Relaxed structures from a DFT study of In at the Σ7 (21-30)[0001] symmetric tilt grain boundary in hcp Ru

They can include metastable forms and reference structures, such as a clean host or a free molecule. Learned potentials proposed many of the starting structures, and made any amorphous part.

A periodic cell (InRu95), relaxed in r2SCAN:
96
Lattice="10.8164 0 0 -5.4082 9.3673 0 0 0 12.787" pbc="T T T"
In -0.001 1.56 1.064
Ru 2.763 1.566 1.065
Ru 5.406 1.553 1.064
Ru 8.05 1.566 1.064
Ru 4.05 3.9 1.064
Ru 6.762 3.9 1.064
Ru -1.389 3.951 1.064
Ru 1.386 3.951 1.065
Ru -2.699 6.248 1.064
Ru -0.001 6.235 1.064
Ru 2.695 6.248 1.064
Ru 5.407 6.25 1.064
Ru -4.034 8.532 1.064
Ru 4.029 8.532 1.064
Ru -1.361 8.59 1.064
Ru 1.358 8.59 1.064
Ru 4.058 0.782 3.205
Ru 6.755 0.782 3.205
Ru 2.699 3.122 3.196
Ru 5.406 3.122 3.198
Ru 8.112 3.121 3.195
Ru -1.357 5.466 3.205
Ru 1.353 5.466 3.205
Ru 4.054 5.465 3.198
Ru 6.758 5.465 3.198
Ru -2.706 7.803 3.204
Ru -0.003 7.806 3.194
Ru 2.702 7.803 3.205
Ru 5.406 7.809 3.196
Ru 1.38 0.763 3.268
Ru 9.432 0.764 3.267
Ru -0.002 3.156 3.266
Ru -0.002 1.561 5.328
Ru 2.713 1.565 5.339
Ru 5.406 1.563 5.331
Ru 8.099 1.564 5.339
Ru -1.363 3.909 5.338
Ru 1.359 3.91 5.339
Ru 4.052 3.901 5.325
Ru 6.76 3.901 5.324
Ru -2.708 6.244 5.33
Ru -0.002 6.246 5.325
Ru 2.703 6.244 5.33
Ru 5.406 6.247 5.325
Ru -4.056 8.574 5.34
Ru -1.353 8.585 5.325
Ru 1.348 8.585 5.325
Ru 4.052 8.575 5.339
Ru 1.35 0.78 7.458
Ru 4.058 0.779 7.458
Ru 6.754 0.779 7.458
Ru 9.461 0.78 7.457
Ru -0.002 3.123 7.458
Ru 2.703 3.123 7.458
Ru 5.406 3.125 7.458
Ru 8.108 3.123 7.457
Ru -1.356 5.468 7.458
Ru 1.351 5.468 7.458
Ru 4.056 5.463 7.458
Ru 6.757 5.463 7.457
Ru -2.703 7.803 7.458
Ru -0.003 7.806 7.458
Ru 2.699 7.804 7.458
Ru 5.405 7.803 7.458
Ru -0.002 1.561 9.588
Ru 2.713 1.564 9.575
Ru 5.406 1.563 9.585
Ru 8.1 1.565 9.577
Ru -1.363 3.91 9.576
Ru 1.359 3.91 9.577
Ru 4.052 3.901 9.591
Ru 6.761 3.901 9.591
Ru -2.707 6.244 9.585
Ru -0.002 6.246 9.591
Ru 2.703 6.244 9.585
Ru 5.407 6.247 9.59
Ru -4.056 8.574 9.576
Ru -1.352 8.585 9.59
Ru 1.349 8.585 9.591
Ru 4.052 8.575 9.576
Ru 1.381 0.764 11.648
Ru 9.432 0.763 11.648
Ru -0.003 3.156 11.649
Ru 4.058 0.782 11.71
Ru 6.755 0.782 11.71
Ru 2.699 3.121 11.719
Ru 5.406 3.122 11.717
Ru 8.113 3.122 11.72
Ru -1.357 5.466 11.711
Ru 1.353 5.465 11.71
Ru 4.054 5.465 11.717
Ru 6.758 5.465 11.717
Ru -2.706 7.802 11.71
Ru -0.002 7.806 11.721
Ru 2.702 7.802 11.711
Ru 5.406 7.809 11.719

A periodic cell (InRu96), relaxed in r2SCAN:
97
Lattice="10.8164 0 0 -5.4082 9.3673 0 0 0 12.787" pbc="T T T"
Ru 5.503 1.418 1.105
Ru 8.214 1.428 1.111
Ru -1.239 3.758 1.12
Ru 1.423 3.78 1.148
Ru 6.876 3.761 1.107
Ru -2.599 6.077 1.126
Ru 0.1 6.086 1.134
Ru 2.809 6.113 1.129
Ru 5.505 6.106 1.135
Ru 4.164 8.449 1.111
Ru -1.259 8.457 1.115
Ru 1.472 8.457 1.125
Ru 2.845 1.438 1.199
Ru 0.048 1.456 1.205
Ru 4.21 3.8 1.188
Ru -3.955 8.379 1.23
Ru 1.446 0.64 3.227
Ru 4.18 0.643 3.25
Ru 6.892 0.636 3.206
Ru 5.525 3.019 3.211
Ru 8.224 2.995 3.237
Ru 6.867 5.33 3.241
Ru -2.598 7.648 3.24
Ru 0.113 7.663 3.22
Ru 2.813 7.676 3.237
Ru 9.556 0.636 3.254
Ru 0.099 3.007 3.267
Ru 2.808 3.015 3.255
Ru -1.251 5.322 3.251
Ru 1.458 5.331 3.252
Ru 4.16 5.341 3.252
Ru 5.49 7.656 3.265
Ru 5.649 1.526 5.213
Ru 0.098 1.437 5.347
Ru 8.226 1.43 5.346
Ru 2.756 1.451 5.314
Ru -1.249 8.362 5.278
Ru 1.455 8.454 5.348
Ru -1.254 3.776 5.385
Ru 1.461 3.761 5.367
Ru 4.161 3.772 5.372
Ru 6.872 3.794 5.359
Ru -2.603 6.116 5.367
Ru 0.097 6.118 5.358
Ru 2.816 6.122 5.372
Ru 5.51 6.101 5.376
Ru -3.958 8.443 5.363
Ru 4.149 8.45 5.369
Ru 4.386 0.665 7.025
Ru 1.341 0.62 7.432
Ru 1.451 5.373 7.426
Ru 6.879 0.648 7.48
Ru 9.539 0.648 7.457
Ru 0.081 2.986 7.482
Ru 2.795 2.981 7.5
Ru 5.516 3.005 7.492
Ru 8.191 2.984 7.501
Ru -1.263 5.345 7.494
Ru 4.148 5.317 7.49
Ru 6.863 5.333 7.508
Ru 5.475 7.65 7.478
Ru -2.61 7.661 7.501
Ru 0.072 7.676 7.489
Ru 2.793 7.682 7.498
Ru 3.369 0.548 8.952
Ru 1.387 4.02 9.508
Ru -0.078 1.376 9.571
Ru 8.164 1.402 9.618
Ru 6.825 3.75 9.635
Ru -1.281 3.768 9.612
Ru 4.16 3.771 9.626
Ru -2.64 6.061 9.644
Ru 0.128 6.088 9.619
Ru 2.78 6.119 9.629
Ru 5.484 6.092 9.623
Ru -4.048 8.385 9.595
Ru 1.416 8.445 9.636
Ru 4.152 8.454 9.627
Ru 5.581 1.48 9.666
Ru -1.179 8.101 9.879
Ru 2.206 1.981 10.06
Ru 4.17 0.63 11.744
Ru 0.084 3.033 11.745
Ru 6.848 0.642 11.771
Ru 9.473 0.624 11.768
Ru 5.49 2.98 11.777
Ru 8.224 2.977 11.761
Ru -1.253 5.292 11.775
Ru 1.448 5.324 11.798
Ru 4.161 5.322 11.786
Ru 6.839 5.312 11.778
Ru -2.617 7.57 11.837
Ru 5.453 7.583 11.778
Ru 2.804 7.673 11.777
In 1.369 0.517 11.916
Ru 0.152 7.637 11.873
Ru 2.869 3.133 11.991

A periodic cell (Ru96), relaxed in r2SCAN:
96
Lattice="10.8164 0 0 -5.4082 9.3673 0 0 0 12.787" pbc="T T T"
Ru 0.112 1.427 1.083
Ru 2.816 1.427 1.083
Ru 5.52 1.427 1.083
Ru 8.224 1.427 1.083
Ru -1.24 3.769 1.083
Ru 1.464 3.769 1.083
Ru 4.168 3.769 1.083
Ru 6.872 3.769 1.083
Ru -2.592 6.111 1.083
Ru 0.112 6.111 1.083
Ru 2.816 6.111 1.083
Ru 5.52 6.111 1.083
Ru -3.944 8.453 1.083
Ru -1.24 8.453 1.083
Ru 1.464 8.452 1.083
Ru 4.168 8.453 1.083
Ru 1.464 0.647 3.214
Ru 4.168 0.647 3.214
Ru 6.872 0.647 3.214
Ru 9.576 0.647 3.214
Ru 0.112 2.989 3.214
Ru 2.816 2.989 3.214
Ru 5.52 2.989 3.214
Ru 8.224 2.989 3.214
Ru -1.241 5.331 3.214
Ru 1.464 5.331 3.214
Ru 4.168 5.331 3.214
Ru 6.872 5.331 3.214
Ru -2.593 7.672 3.214
Ru 0.112 7.673 3.214
Ru 2.816 7.673 3.214
Ru 5.52 7.672 3.214
Ru 0.112 1.427 5.345
Ru 2.816 1.427 5.345
Ru 5.52 1.427 5.345
Ru 8.224 1.427 5.345
Ru -1.24 3.769 5.345
Ru 1.464 3.769 5.345
Ru 4.168 3.769 5.345
Ru 6.872 3.769 5.345
Ru -2.592 6.111 5.345
Ru 0.112 6.111 5.345
Ru 2.816 6.111 5.345
Ru 5.52 6.111 5.345
Ru -3.944 8.453 5.345
Ru -1.24 8.453 5.345
Ru 1.464 8.453 5.345
Ru 4.168 8.453 5.345
Ru 1.464 0.647 7.476
Ru 4.168 0.647 7.476
Ru 6.872 0.647 7.476
Ru 9.576 0.647 7.476
Ru 0.112 2.989 7.476
Ru 2.816 2.989 7.476
Ru 5.52 2.989 7.476
Ru 8.224 2.989 7.476
Ru -1.241 5.331 7.476
Ru 1.464 5.331 7.476
Ru 4.168 5.331 7.476
Ru 6.872 5.331 7.476
Ru -2.593 7.672 7.476
Ru 0.111 7.672 7.476
Ru 2.816 7.672 7.476
Ru 5.52 7.672 7.476
Ru 0.112 1.427 9.607
Ru 2.816 1.427 9.607
Ru 5.52 1.427 9.607
Ru 8.224 1.427 9.607
Ru -1.24 3.769 9.607
Ru 1.464 3.769 9.607
Ru 4.168 3.769 9.607
Ru 6.872 3.769 9.607
Ru -2.592 6.111 9.607
Ru 0.112 6.111 9.607
Ru 2.816 6.11 9.607
Ru 5.52 6.111 9.607
Ru -3.944 8.453 9.607
Ru -1.24 8.453 9.607
Ru 1.464 8.452 9.607
Ru 4.168 8.452 9.607
Ru 1.463 0.647 11.738
Ru 4.168 0.647 11.738
Ru 6.872 0.647 11.738
Ru 9.576 0.647 11.738
Ru 0.112 2.989 11.738
Ru 2.816 2.989 11.738
Ru 5.52 2.989 11.738
Ru 8.224 2.989 11.738
Ru -1.241 5.331 11.738
Ru 1.464 5.331 11.738
Ru 4.168 5.331 11.738
Ru 6.872 5.33 11.738
Ru -2.593 7.672 11.738
Ru 0.111 7.672 11.738
Ru 2.816 7.672 11.738
Ru 5.52 7.672 11.738

A periodic cell (InRu107), relaxed in r2SCAN with the first 16 atoms held:
108
Lattice="4.2623 7.1544 0 -4.2623 7.1544 0 0 0 24.4834" pbc="T T T"
Ru 1.066 2.713 0.559
Ru -1.065 4.311 0.594
Ru 1.066 9.867 0.559
Ru -1.065 11.465 0.594
Ru -3.196 7.284 0.99
Ru 1.066 7.285 0.99
Ru -1.065 8.839 1.774
Ru 3.197 8.84 1.774
Ru 1.066 2.329 22.514
Ru 1.066 9.484 22.514
Ru -1.065 6.449 23.426
Ru 3.197 6.448 23.426
Ru 1.066 4.989 23.677
Ru 1.066 12.144 23.677
Ru -1.065 8.812 23.876
Ru 3.197 8.812 23.876
Ru 1.066 4.817 2.061
Ru 1.066 11.971 2.061
Ru -1.065 6.302 2.33
Ru 3.197 6.302 2.332
Ru 1.066 2.239 3.121
Ru 1.066 9.394 3.122
Ru -1.065 3.789 3.294
Ru -1.065 10.943 3.293
Ru -3.196 6.851 3.821
Ru 1.066 6.851 3.821
Ru -1.065 8.368 4.277
Ru 3.198 8.366 4.276
Ru 1.068 4.301 4.762
Ru 1.065 11.456 4.762
Ru -1.065 5.841 5.02
Ru 3.198 5.842 5.022
Ru -3.196 8.889 5.721
Ru 1.067 8.888 5.721
Ru -1.065 3.269 5.963
Ru -1.064 10.421 5.97
Ru -3.196 6.354 6.503
Ru 1.066 6.354 6.503
Ru -1.065 7.88 6.903
Ru 3.197 7.879 6.9
Ru 1.066 3.796 7.426
Ru 1.066 10.951 7.425
Ru -1.065 5.332 7.654
Ru -1.065 12.484 7.658
Ru -3.195 8.408 8.378
Ru 1.064 8.409 8.378
Ru -1.065 2.779 8.656
Ru -1.065 9.943 8.66
Ru -3.197 5.845 9.088
Ru 1.069 5.846 9.088
Ru -1.065 7.359 9.509
Ru 3.198 7.361 9.501
Ru 1.082 3.288 10.126
Ru 1.051 10.442 10.126
Ru -1.065 4.82 10.25
Ru -1.065 11.996 10.281
Ru -3.151 7.865 11.095
Ru 1.022 7.866 11.095
Ru -1.065 2.279 11.308
Ru -1.065 9.369 11.414
Ru -3.161 5.512 11.623
Ru 1.029 5.514 11.623
Ru 1.051 2.831 12.83
Ru -1.065 4.442 12.802
Ru 1.081 9.985 12.831
Ru -1.065 11.587 12.814
In 3.197 7.16 12.914
Ru -1.065 7.012 13.258
Ru -3.159 5.474 14.032
Ru 1.031 5.474 14.032
Ru -1.065 9.504 14.315
Ru -1.065 2.366 14.368
Ru -3.157 7.978 14.635
Ru 1.026 7.978 14.636
Ru -1.064 4.898 15.389
Ru -1.065 12.068 15.396
Ru 1.074 3.37 15.564
Ru 1.058 10.525 15.564
Ru -1.065 7.457 16.109
Ru 3.197 7.439 16.172
Ru -3.187 5.942 16.548
Ru 1.057 5.941 16.549
Ru -1.065 2.85 17.026
Ru -1.065 10.026 17.023
Ru -3.19 8.476 17.296
Ru 1.061 8.476 17.296
Ru -1.065 5.429 18.001
Ru 3.197 5.425 18.003
Ru 1.064 3.89 18.246
Ru 1.069 11.045 18.246
Ru -1.065 7.963 18.776
Ru 3.197 7.965 18.763
Ru -3.193 6.44 19.18
Ru 1.063 6.44 19.18
Ru -1.065 3.366 19.707
Ru -1.066 10.517 19.701
Ru 1.065 1.832 19.925
Ru 1.067 8.987 19.925
Ru -1.065 5.912 20.653
Ru 3.197 5.912 20.655
Ru 1.067 4.385 20.927
Ru 1.065 11.54 20.927
Ru -1.065 8.473 21.356
Ru 3.197 8.468 21.357
Ru -3.196 6.958 21.805
Ru 1.066 6.958 21.806
Ru -1.065 3.902 22.404
Ru -1.065 11.055 22.406

A periodic cell (InRu107), relaxed in r2SCAN with the first 16 atoms held:
108
Lattice="4.2623 7.1544 0 -4.2623 7.1544 0 0 0 24.4834" pbc="T T T"
Ru 1.066 2.713 0.559
Ru -1.065 4.311 0.594
Ru 1.066 9.867 0.559
Ru -1.065 11.465 0.594
Ru -3.196 7.284 0.99
Ru 1.066 7.285 0.99
Ru -1.065 8.839 1.774
Ru 3.197 8.84 1.774
Ru 1.066 2.329 22.514
Ru 1.066 9.484 22.514
Ru -1.065 6.449 23.426
Ru 3.197 6.448 23.426
Ru 1.066 4.989 23.677
Ru 1.066 12.144 23.677
Ru -1.065 8.812 23.876
Ru 3.197 8.812 23.876
Ru 1.066 4.809 2.07
Ru 1.066 11.964 2.068
Ru -1.064 6.297 2.337
Ru 3.195 6.297 2.337
Ru 1.066 2.224 3.127
Ru 1.066 9.378 3.125
Ru -1.065 3.773 3.297
Ru -1.066 10.927 3.297
Ru -3.196 6.834 3.825
Ru 1.066 6.836 3.832
Ru -1.065 8.349 4.283
Ru 3.198 8.35 4.284
Ru 1.067 4.279 4.763
Ru 1.066 11.433 4.762
Ru -1.064 5.818 5.025
Ru 3.197 5.818 5.026
Ru -3.196 8.858 5.741
Ru 1.066 8.86 5.735
Ru -1.068 3.244 5.978
Ru -1.061 10.399 5.978
Ru -3.196 6.325 6.505
Ru 1.066 6.323 6.514
Ru -1.062 7.839 6.913
Ru 3.194 7.838 6.913
Ru 1.066 3.768 7.433
Ru 1.066 10.927 7.447
Ru -1.07 5.296 7.663
Ru -1.06 12.451 7.663
Ru -3.196 8.366 8.354
Ru 1.066 8.36 8.383
Ru -1.063 2.732 8.662
Ru -1.066 9.886 8.661
Ru -3.195 5.823 9.1
Ru 1.067 5.782 9.1
Ru -1.018 7.338 9.58
Ru 3.151 7.337 9.58
Ru 1.067 3.275 10.107
Ru 1.066 10.383 10.104
Ru -1.054 4.772 10.248
Ru -1.076 11.927 10.248
Ru 1.067 7.931 11.252
Ru -1.129 2.294 11.42
In -3.196 7.9 11.377
Ru -1 9.447 11.422
Ru 1.065 5.524 11.617
Ru 1.065 12.501 11.597
Ru -1.062 4.514 12.827
Ru -1.068 11.668 12.827
Ru 1.066 3.016 12.903
Ru 1.066 10.083 12.859
Ru -0.991 7.07 13.233
Ru 3.122 7.071 13.232
Ru 1.067 5.502 14.024
Ru -3.196 5.562 14
Ru -1.062 2.405 14.327
Ru -1.067 9.559 14.326
Ru -3.196 8.066 14.602
Ru 1.066 8.069 14.606
Ru -1.073 4.967 15.387
Ru -1.057 12.122 15.387
Ru 1.066 3.427 15.578
Ru 1.066 10.592 15.552
Ru -1.064 7.512 16.084
Ru 3.197 7.511 16.085
Ru -3.195 5.993 16.541
Ru 1.067 5.993 16.532
Ru -1.069 2.905 17.027
Ru -1.061 10.059 17.027
Ru -3.196 8.517 17.282
Ru 1.067 8.516 17.281
Ru -1.064 5.466 17.993
Ru 3.196 5.466 17.993
Ru 1.066 3.933 18.244
Ru 1.066 11.087 18.241
Ru -1.065 7.997 18.761
Ru 3.197 7.997 18.761
Ru -3.196 6.47 19.175
Ru 1.066 6.473 19.176
Ru -1.066 3.394 19.694
Ru -1.065 10.548 19.694
Ru 1.066 1.862 19.914
Ru 1.067 9.018 19.915
Ru -1.065 5.931 20.651
Ru 3.197 5.931 20.651
Ru 1.066 4.403 20.925
Ru 1.066 11.558 20.925
Ru -1.065 8.492 21.348
Ru 3.198 8.491 21.348
Ru -3.196 6.971 21.802
Ru 1.066 6.971 21.802
Ru -1.065 3.907 22.405
Ru -1.065 11.062 22.405

A periodic cell (InRu107), relaxed in r2SCAN with the first 16 atoms held:
108
Lattice="4.2623 7.1544 0 -4.2623 7.1544 0 0 0 24.4834" pbc="T T T"
Ru 1.066 2.713 0.559
Ru -1.065 4.311 0.594
Ru 1.066 9.867 0.559
Ru -1.065 11.465 0.594
Ru -3.196 7.284 0.99
Ru 1.066 7.285 0.99
Ru -1.065 8.839 1.774
Ru 3.197 8.84 1.774
Ru 1.066 2.329 22.514
Ru 1.066 9.484 22.514
Ru -1.065 6.449 23.426
Ru 3.197 6.448 23.426
Ru 1.066 4.989 23.677
Ru 1.066 12.144 23.677
Ru -1.065 8.812 23.876
Ru 3.197 8.812 23.876
Ru 1.065 4.803 2.067
Ru 1.068 11.957 2.067
Ru -1.065 6.289 2.335
Ru 3.197 6.289 2.338
Ru 1.067 2.204 3.124
Ru 1.065 9.358 3.124
Ru -1.065 3.758 3.294
Ru -1.065 10.916 3.289
Ru -3.199 6.814 3.83
Ru 1.069 6.814 3.83
Ru -1.065 8.325 4.294
Ru 3.198 8.325 4.281
Ru 1.069 4.25 4.771
Ru 1.063 11.405 4.77
Ru -1.065 5.792 5.022
Ru 3.198 5.798 5.028
Ru -3.201 8.832 5.738
Ru 1.071 8.832 5.737
Ru -1.065 3.224 6
Ru -1.064 10.358 5.997
Ru -3.2 6.292 6.504
Ru 1.069 6.292 6.503
Ru -1.065 7.797 6.855
Ru 3.197 7.799 6.904
Ru 1.061 3.733 7.446
Ru 1.071 10.888 7.446
Ru -1.065 5.254 7.647
Ru -1.065 12.399 7.65
Ru -3.242 8.315 8.377
Ru 1.112 8.314 8.377
Ru -1.065 9.877 8.646
Ru -1.065 2.686 8.67
Ru -3.259 5.768 9.079
Ru 1.129 5.768 9.079
Ru 3.197 7.312 9.629
In -1.065 7.322 9.841
Ru 1.091 3.141 10.165
Ru -1.064 4.653 10.236
Ru 1.042 10.296 10.165
Ru -1.065 11.901 10.286
Ru -3.299 7.906 11.427
Ru 1.169 7.906 11.427
Ru -1.065 2.263 11.474
Ru -3.149 5.492 11.583
Ru 1.019 5.493 11.583
Ru -1.065 9.397 11.572
Ru -1.065 4.541 12.816
Ru -1.065 11.696 12.801
Ru 1.062 2.974 12.876
Ru 1.071 10.129 12.876
Ru -1.065 7.102 13.301
Ru 3.197 7.11 13.325
Ru -3.204 5.55 14.007
Ru 1.074 5.55 14.007
Ru -1.065 2.447 14.337
Ru -1.064 9.596 14.329
Ru -3.202 8.092 14.586
Ru 1.072 8.093 14.586
Ru -1.065 4.999 15.379
Ru -1.065 12.159 15.378
Ru 1.068 3.462 15.568
Ru 1.065 10.616 15.568
Ru -1.065 7.542 16.076
Ru 3.197 7.542 16.085
Ru -3.193 6.017 16.532
Ru 1.064 6.017 16.532
Ru -1.065 2.928 17.031
Ru -1.065 10.083 17.034
Ru -3.195 8.541 17.287
Ru 1.065 8.541 17.287
Ru -1.065 5.485 17.991
Ru 3.197 5.486 17.988
Ru 1.066 3.952 18.242
Ru 1.066 11.106 18.242
Ru -1.065 8.014 18.762
Ru 3.197 8.017 18.764
Ru -3.196 6.487 19.176
Ru 1.066 6.487 19.175
Ru -1.065 3.41 19.694
Ru -1.065 10.564 19.693
Ru 1.066 1.878 19.915
Ru 1.066 9.033 19.916
Ru -1.065 5.941 20.651
Ru 3.197 5.94 20.652
Ru 1.066 4.412 20.928
Ru 1.066 11.567 20.928
Ru -1.065 8.501 21.348
Ru 3.197 8.5 21.347
Ru -3.196 6.978 21.802
Ru 1.066 6.978 21.802
Ru -1.065 3.91 22.405
Ru -1.065 11.063 22.404

A periodic cell (InRu107), relaxed in r2SCAN with the first 16 atoms held:
108
Lattice="4.2623 7.1544 0 -4.2623 7.1544 0 0 0 24.4834" pbc="T T T"
Ru 1.066 2.713 0.559
Ru -1.065 4.311 0.594
Ru 1.066 9.867 0.559
Ru -1.065 11.465 0.594
Ru -3.196 7.284 0.99
Ru 1.066 7.285 0.99
Ru -1.065 8.839 1.774
Ru 3.197 8.84 1.774
Ru 1.066 2.329 22.514
Ru 1.066 9.484 22.514
Ru -1.065 6.449 23.426
Ru 3.197 6.448 23.426
Ru 1.066 4.989 23.677
Ru 1.066 12.144 23.677
Ru -1.065 8.812 23.876
Ru 3.197 8.812 23.876
Ru 1.066 4.827 2.062
Ru 1.066 11.982 2.062
Ru -1.066 6.313 2.332
Ru 3.197 6.313 2.332
Ru 1.066 2.266 3.124
Ru 1.066 9.419 3.124
Ru -1.065 3.809 3.292
Ru -1.065 10.964 3.292
Ru -3.196 6.88 3.822
Ru 1.066 6.88 3.823
Ru -1.065 8.403 4.288
Ru 3.198 8.403 4.288
Ru 1.066 4.338 4.763
Ru 1.066 11.493 4.764
Ru -1.065 5.877 5.028
Ru 3.197 5.877 5.027
Ru 1.066 1.788 5.729
Ru 1.066 8.944 5.727
Ru -1.066 3.321 5.976
Ru -1.065 10.475 5.976
Ru -3.197 6.404 6.511
Ru 1.066 6.406 6.51
Ru -1.065 7.931 6.898
Ru 3.197 7.931 6.898
Ru 1.066 3.863 7.428
Ru 1.066 11.017 7.43
Ru -1.064 5.395 7.68
Ru 3.196 5.395 7.68
Ru -3.197 8.459 8.382
Ru 1.066 8.458 8.383
Ru -1.069 2.845 8.644
Ru -1.062 9.999 8.644
Ru -3.197 5.939 9.121
Ru 1.066 5.94 9.13
Ru -1.065 7.459 9.587
Ru 3.196 7.459 9.587
Ru 1.066 3.371 10.096
Ru 1.066 10.536 10.118
Ru -1.073 4.913 10.277
Ru -1.058 12.067 10.277
Ru -3.196 8.027 11.074
Ru 1.066 8.031 11.068
Ru -1.062 2.364 11.349
Ru -1.068 9.518 11.349
Ru 1.066 5.463 11.635
Ru -3.197 5.516 11.653
Ru -0.994 7.039 12.444
Ru 3.128 7.038 12.442
Ru 1.066 2.996 12.772
Ru -1.064 4.491 12.838
Ru 1.066 10.062 12.814
Ru -1.066 11.644 12.839
Ru -3.195 5.364 14.05
Ru 1.066 5.538 14.031
Ru -1.133 2.312 14.273
In -3.197 7.915 14.315
Ru -0.997 9.466 14.275
Ru 1.066 7.937 14.46
Ru -1.055 4.833 15.417
Ru -1.076 11.988 15.416
Ru 1.066 3.331 15.569
Ru 1.066 10.443 15.576
Ru -1.018 7.4 16.11
Ru 3.149 7.4 16.111
Ru 1.066 5.849 16.556
Ru -3.196 5.884 16.556
Ru -1.064 2.803 17.016
Ru -1.066 9.958 17.016
Ru -3.196 8.434 17.317
Ru 1.066 8.427 17.29
Ru -1.069 5.381 18.01
Ru 3.201 5.38 18.01
Ru 1.066 3.849 18.242
Ru 1.066 11.01 18.229
Ru -1.062 7.916 18.755
Ru 3.194 7.917 18.755
Ru -3.196 6.407 19.182
Ru 1.066 6.404 19.176
Ru -1.069 3.332 19.697
Ru -1.062 10.486 19.697
Ru 1.066 1.788 19.907
Ru 1.066 8.946 19.914
Ru -1.065 5.887 20.654
Ru 3.197 5.887 20.654
Ru 1.066 4.365 20.929
Ru 1.066 11.519 20.93
Ru -1.066 8.454 21.355
Ru 3.198 8.454 21.356
Ru -3.196 6.94 21.803
Ru 1.066 6.942 21.8
Ru -1.064 3.888 22.405
Ru -1.065 11.043 22.405

A periodic cell (InRu108), relaxed in r2SCAN with the first 16 atoms held:
109
Lattice="4.2623 7.1544 0 -4.2623 7.1544 0 0 0 24.4834" pbc="T T T"
Ru 1.066 2.713 0.559
Ru -1.065 4.311 0.594
Ru 1.066 9.867 0.559
Ru -1.065 11.465 0.594
Ru -3.196 7.284 0.99
Ru 1.066 7.285 0.99
Ru -1.065 8.839 1.774
Ru 3.197 8.84 1.774
Ru 1.066 2.329 22.514
Ru 1.066 9.484 22.514
Ru -1.065 6.449 23.426
Ru 3.197 6.448 23.426
Ru 1.066 4.989 23.677
Ru 1.066 12.144 23.677
Ru -1.065 8.812 23.876
Ru 3.197 8.812 23.876
Ru 1.065 4.823 2.039
Ru 1.066 11.977 2.039
Ru -1.065 6.305 2.307
Ru 3.197 6.304 2.307
Ru 1.066 2.249 3.097
Ru 1.066 9.403 3.096
Ru -1.065 3.798 3.264
Ru -1.065 10.953 3.265
Ru -3.196 6.86 3.787
Ru 1.066 6.86 3.787
Ru -1.065 8.375 4.24
Ru 3.198 8.372 4.244
Ru 1.064 4.314 4.721
Ru 1.068 11.467 4.721
Ru -1.065 5.848 4.983
Ru 3.197 5.848 4.983
Ru -3.197 8.907 5.663
Ru 1.067 8.908 5.663
Ru -1.065 3.282 5.912
Ru -1.065 10.44 5.916
Ru -3.198 6.367 6.457
Ru 1.067 6.367 6.457
Ru -1.065 7.887 6.819
Ru 3.197 7.884 6.832
Ru 1.067 3.813 7.371
Ru 1.064 10.967 7.37
Ru -1.065 5.347 7.621
Ru -1.065 12.501 7.617
Ru -3.199 8.416 8.258
Ru 1.068 8.417 8.258
Ru -1.065 2.788 8.588
Ru -1.065 9.944 8.592
Ru -3.227 5.882 9.066
Ru 1.097 5.882 9.066
Ru -1.066 7.353 9.362
Ru 3.197 7.385 9.441
Ru 1.066 3.311 10.026
Ru 1.065 10.465 10.026
Ru -1.066 4.803 10.181
Ru -1.065 11.992 10.226
Ru -3.091 7.956 10.829
Ru 0.96 7.955 10.828
Ru -1.066 2.293 11.251
Ru -1.065 9.56 11.283
Ru -3.137 5.398 11.585
Ru 1.006 5.399 11.585
Ru 0.052 0.154 12.829
Ru 1.045 2.84 12.829
Ru -1.065 4.42 12.827
In -1.065 7.206 12.838
Ru 2.079 7.309 12.829
Ru 1.087 9.995 12.829
Ru -1.065 11.731 12.827
Ru -3.131 5.416 14.07
Ru 1 5.416 14.07
Ru -1.065 2.316 14.407
Ru -1.065 9.586 14.38
Ru -3.092 7.987 14.824
Ru 0.962 7.988 14.823
Ru -1.065 12.032 15.434
Ru -1.065 4.844 15.481
Ru 1.066 3.349 15.638
Ru 1.065 10.503 15.638
Ru 3.197 7.428 16.214
Ru -1.065 7.4 16.291
Ru -3.228 5.926 16.588
Ru 1.097 5.926 16.588
Ru -1.065 2.835 17.072
Ru -1.065 9.992 17.069
Ru -3.198 8.464 17.391
Ru 1.068 8.463 17.392
Ru -1.065 5.412 18.043
Ru 3.197 5.412 18.046
Ru 1.067 3.875 18.288
Ru 1.065 11.029 18.288
Ru -1.065 7.947 18.829
Ru 3.197 7.943 18.818
Ru -3.197 6.429 19.218
Ru 1.066 6.43 19.219
Ru -1.066 3.353 19.748
Ru -1.065 10.51 19.744
Ru 1.064 1.822 19.969
Ru 1.067 8.976 19.968
Ru -1.065 5.901 20.687
Ru 3.197 5.902 20.684
Ru 1.064 4.382 20.956
Ru 1.067 11.537 20.956
Ru -1.065 8.459 21.388
Ru 3.197 8.457 21.384
Ru -3.196 6.953 21.83
Ru 1.065 6.953 21.83
Ru -1.065 3.894 22.422
Ru -1.065 11.049 22.42
